Relaxed point defects in AcH2I (P-3m1)

Each is one defect in a periodic cell, named by the atoms that it adds and removes. Nearby atoms may have rearranged, and its site needn't be the most stable one. Unless it was free, the lattice is the bulk crystal's, which may come from another functional.

N in place of one H atom (Ac14H27I14N), loosely relaxed in r2SCAN+rVV10:
56
Lattice="2.1359 11.0985 0 -8.5436 7.399 0 -2.1359 3.6995 11.6281" pbc="T T T"
H -4.135 4.873 0.73
H 0.015 4.929 0.715
H -6.399 8.635 0.74
H -2.121 8.623 0.716
H -4.286 12.266 0.708
H -0.048 12.36 0.703
H -6.562 15.957 0.717
H -4.279 14.789 1.37
H -4.265 7.397 1.504
H -2.146 11.092 1.544
H -6.435 18.495 1.469
H -2.117 3.679 1.622
H -0.029 7.371 1.625
H -6.417 11.094 1.568
Ac -6.405 6.168 1.738
Ac 0.002 2.457 1.787
Ac -2.148 6.142 1.787
Ac -0.009 9.834 1.771
Ac -4.266 9.863 1.786
Ac -6.41 13.574 1.763
Ac -2.136 13.573 1.761
I -4.286 4.916 4.082
I -6.402 8.625 4.071
I -2.151 8.617 4.083
I -8.539 12.334 4.069
I -0.013 12.297 4.059
I -4.272 12.35 4.063
I -6.406 16.018 4.073
I -8.539 9.842 7.389
I -2.11 6.146 7.549
I -4.168 9.871 7.5
I -6.435 13.49 7.544
I -2.194 13.613 7.488
I -8.477 17.257 7.57
I -4.348 17.28 7.571
Ac -2.101 8.586 9.836
Ac -6.333 8.735 9.806
Ac -4.238 12.314 9.824
Ac -0.06 12.425 9.788
Ac -6.421 15.854 9.845
Ac -2.15 16.055 9.815
H -2.216 3.727 9.905
Ac -8.558 12.149 9.864
H -6.333 11.134 9.959
H -4.238 7.393 10.106
H -2.117 11.051 10.129
H -8.545 14.677 10.09
H -4.251 14.781 10.063
N -8.551 9.472 10.837
H -8.357 17.291 10.849
H -2.141 6.108 10.888
H -4.251 9.866 10.859
H -6.372 13.524 10.87
H -2.125 13.594 10.851
H -4.488 17.343 10.851
H -6.415 19.629 11.3

N in place of one H atom (Ac14H27I14N, charge +2), loosely relaxed in r2SCAN+rVV10:
56
Lattice="2.1359 11.0985 0 -8.5436 7.399 0 -2.1359 3.6995 11.6281" pbc="T T T"
N -6.504 17.956 0.649
H -0.008 4.836 0.746
H -6.356 8.684 0.704
H -2.182 8.656 0.722
H -4.938 15.142 0.729
H -4.389 4.905 0.756
H -0.176 12.421 0.758
H -4.372 12.471 0.77
H 0.145 7.448 1.218
H -4.229 7.433 1.526
H -2.222 11.159 1.52
H -2.154 3.702 1.571
H -6.466 10.971 1.603
Ac -0.061 2.359 1.731
Ac -0.101 9.934 1.73
Ac -2.143 6.177 1.791
Ac -6.373 6.346 1.765
Ac -4.267 9.858 1.83
Ac -2.106 13.566 1.845
Ac -6.532 13.332 1.887
I -6.386 15.983 3.905
I -0.096 4.824 4.11
I -4.321 4.933 4.076
I -2.149 8.576 4.111
I -6.482 8.657 4.107
I -0.003 12.294 4.091
I -4.262 12.351 4.12
I -4.298 9.902 7.505
I -6.424 13.647 7.479
I -2.172 6.133 7.585
I 0.003 9.979 7.639
I -2.038 13.631 7.638
I -4.327 17.344 7.56
I -8.722 9.862 7.698
Ac -6.395 8.72 9.829
Ac -2.179 8.669 9.798
Ac -8.424 12.438 9.794
Ac -4.286 12.375 9.787
Ac -6.435 16.044 9.828
Ac -2.274 16.1 9.861
H -2.169 11.122 10.009
H -6.386 11.151 9.991
H -4.337 14.836 9.999
H -4.289 7.429 10.104
Ac -0.119 12.381 10.134
H -8.572 14.864 10.102
H -6.45 18.556 10.376
H -2.131 5.961 10.855
H -4.294 9.878 10.892
H -8.414 9.963 10.889
H -6.433 13.628 10.878
H -2.339 13.567 10.852
H -4.314 17.282 10.92
H -8.616 17.363 11
H -10.328 11.176 11.549
H -6.7 18.686 11.523

N in place of one H atom (Ac14H27I14N, charge -1, atomic moments summing to 0.3 μB), loosely relaxed in r2SCAN+rVV10:
56
Lattice="2.1359 11.0985 0 -8.5436 7.399 0 -2.1359 3.6995 11.6281" pbc="T T T"
H -4.163 4.875 0.737
H -0.016 4.918 0.724
H -2.12 8.628 0.721
H -4.289 12.307 0.723
H -0.015 12.342 0.712
H -6.533 15.969 0.727
H -6.399 8.686 0.786
H -4.257 7.418 1.53
H -2.147 11.104 1.529
H -4.279 14.83 1.53
H -6.434 18.514 1.519
H -2.124 3.692 1.623
H -0.025 7.386 1.605
H -6.417 11.118 1.589
Ac -6.405 13.592 1.74
Ac -2.139 13.583 1.73
Ac 0.004 2.471 1.779
Ac -6.407 6.21 1.778
Ac -2.138 6.156 1.767
Ac -0.007 9.849 1.754
Ac -4.273 9.881 1.77
I -0.021 12.314 4.045
I -4.254 4.928 4.082
I -2.152 8.635 4.068
I -6.4 8.668 4.094
I -8.536 12.352 4.061
I -4.268 12.359 4.053
I -6.436 16.027 4.081
I -8.542 9.808 7.375
I -4.217 9.817 7.517
I 0.012 9.816 7.529
I -6.434 13.494 7.545
I -2.158 13.541 7.491
I -4.297 17.228 7.521
I -2.106 6.115 7.551
Ac -2.103 8.569 9.834
Ac -6.417 8.651 9.801
Ac -4.249 12.3 9.814
Ac -6.421 15.955 9.831
Ac -2.158 16.016 9.806
Ac -8.534 19.747 9.795
H -2.222 3.683 9.858
H -6.31 11.082 9.886
Ac -8.545 12.102 9.897
H -4.262 14.753 10.014
H -4.249 7.369 10.095
H -2.128 11.043 10.087
H -8.536 14.678 10.103
H -2.152 6.087 10.9
N -8.546 9.732 10.915
H -4.271 9.847 10.874
H -6.352 13.507 10.894
H -2.115 13.567 10.863
H -8.509 17.197 10.864
H -4.318 17.206 10.861
H -6.407 19.811 11.192

N in place of one H atom (Ac14H27I14N, charge +1, atomic moments summing to 0.4 μB), loosely relaxed in r2SCAN+rVV10:
56
Lattice="2.1359 11.0985 0 -8.5436 7.399 0 -2.1359 3.6995 11.6281" pbc="T T T"
H -2.189 8.639 0.736
H -6.36 8.664 0.732
H -0.151 12.407 0.748
H -4.958 15.157 0.705
H -4.376 4.894 0.758
H -0.015 4.855 0.765
H -4.356 12.488 0.773
N -6.476 17.9 0.816
H 0.067 7.402 1.391
H -2.23 11.139 1.516
H -2.148 3.686 1.563
H -4.229 7.425 1.556
H -6.469 10.982 1.587
Ac -0.056 2.33 1.717
Ac -2.144 6.154 1.792
Ac -6.373 6.308 1.786
Ac -4.282 9.849 1.803
Ac -0.105 9.892 1.761
Ac -2.099 13.546 1.791
Ac -6.537 13.35 1.861
I -6.385 15.957 3.954
I -0.082 4.808 4.099
I -4.3 4.87 4.079
I -6.475 8.646 4.108
I -2.184 8.562 4.12
I -4.268 12.341 4.085
I -0.016 12.285 4.08
I -2.147 6.23 7.537
I -4.278 9.926 7.522
I -6.432 13.639 7.484
I -4.318 17.336 7.534
I -8.615 9.852 7.616
I 0.021 10.011 7.628
I -2.094 13.616 7.569
Ac -6.378 8.707 9.826
Ac -2.138 8.715 9.82
Ac -8.523 12.399 9.785
Ac -4.293 12.399 9.801
Ac -6.435 16.044 9.825
Ac -2.183 16.091 9.804
H -6.4 11.158 10.022
H -4.306 14.862 9.99
H -4.262 7.448 10.075
H -2.149 11.186 10.082
Ac -0.073 12.539 10.065
H -8.563 14.855 10.061
H -6.445 18.567 10.363
H -2.14 6.104 10.863
H -8.444 9.932 10.878
H -4.295 9.883 10.901
H -6.424 13.642 10.895
H -2.308 13.622 10.853
H -4.315 17.304 10.905
H -8.601 17.31 11.009
H -6.709 18.695 11.492
H -10.55 11.056 11.56

N in place of one H atom (Ac14H27I14N, charge -2), loosely relaxed in r2SCAN+rVV10:
56
Lattice="2.1359 11.0985 0 -8.5436 7.399 0 -2.1359 3.6995 11.6281" pbc="T T T"
H -0.037 12.368 0.747
H -4.163 4.865 0.789
H -0.007 4.934 0.765
H -2.102 8.647 0.751
H -6.403 8.774 0.785
H -4.296 12.293 0.751
H -6.533 15.966 0.785
H -4.245 7.423 1.498
H -4.279 14.758 1.492
H -6.455 18.518 1.49
Ac -6.408 6.165 1.604
H -2.145 11.101 1.584
H -2.119 3.693 1.672
H -0.03 7.381 1.661
H -6.423 11.127 1.675
Ac 0.017 2.46 1.788
Ac -2.156 6.161 1.783
Ac -0.002 9.848 1.768
Ac -4.286 9.872 1.766
Ac -6.412 13.585 1.78
Ac -2.132 13.574 1.771
I -4.279 4.926 4.081
I -6.393 8.61 4.066
I -2.165 8.639 4.085
I -8.549 12.345 4.082
I -4.272 12.339 4.083
I -0.008 12.303 4.071
I -6.412 16.036 4.077
I -8.539 9.873 7.334
I -6.407 13.554 7.542
I -2.129 13.576 7.538
I -4.279 17.274 7.543
I -2.131 6.199 7.558
I -4.254 9.856 7.558
I -0.021 9.857 7.565
H -2.233 3.768 9.824
Ac -4.233 12.337 9.838
Ac -6.422 15.994 9.84
Ac -2.155 16.069 9.831
H -6.413 18.377 9.838
Ac -2.141 8.636 9.87
Ac -6.57 8.726 9.893
H -6.294 11.157 9.862
Ac -8.542 12.154 9.897
Ac -8.392 19.826 9.891
H -4.26 14.801 10.031
H -4.282 7.423 10.166
H -2.103 11.102 10.163
H -8.553 14.78 10.179
H -2.183 6.146 10.926
N -8.547 9.868 10.875
H -4.249 9.921 10.925
H -6.326 13.528 10.912
H -2.126 13.649 10.913
H -8.502 17.231 10.919
H -4.348 17.216 10.92
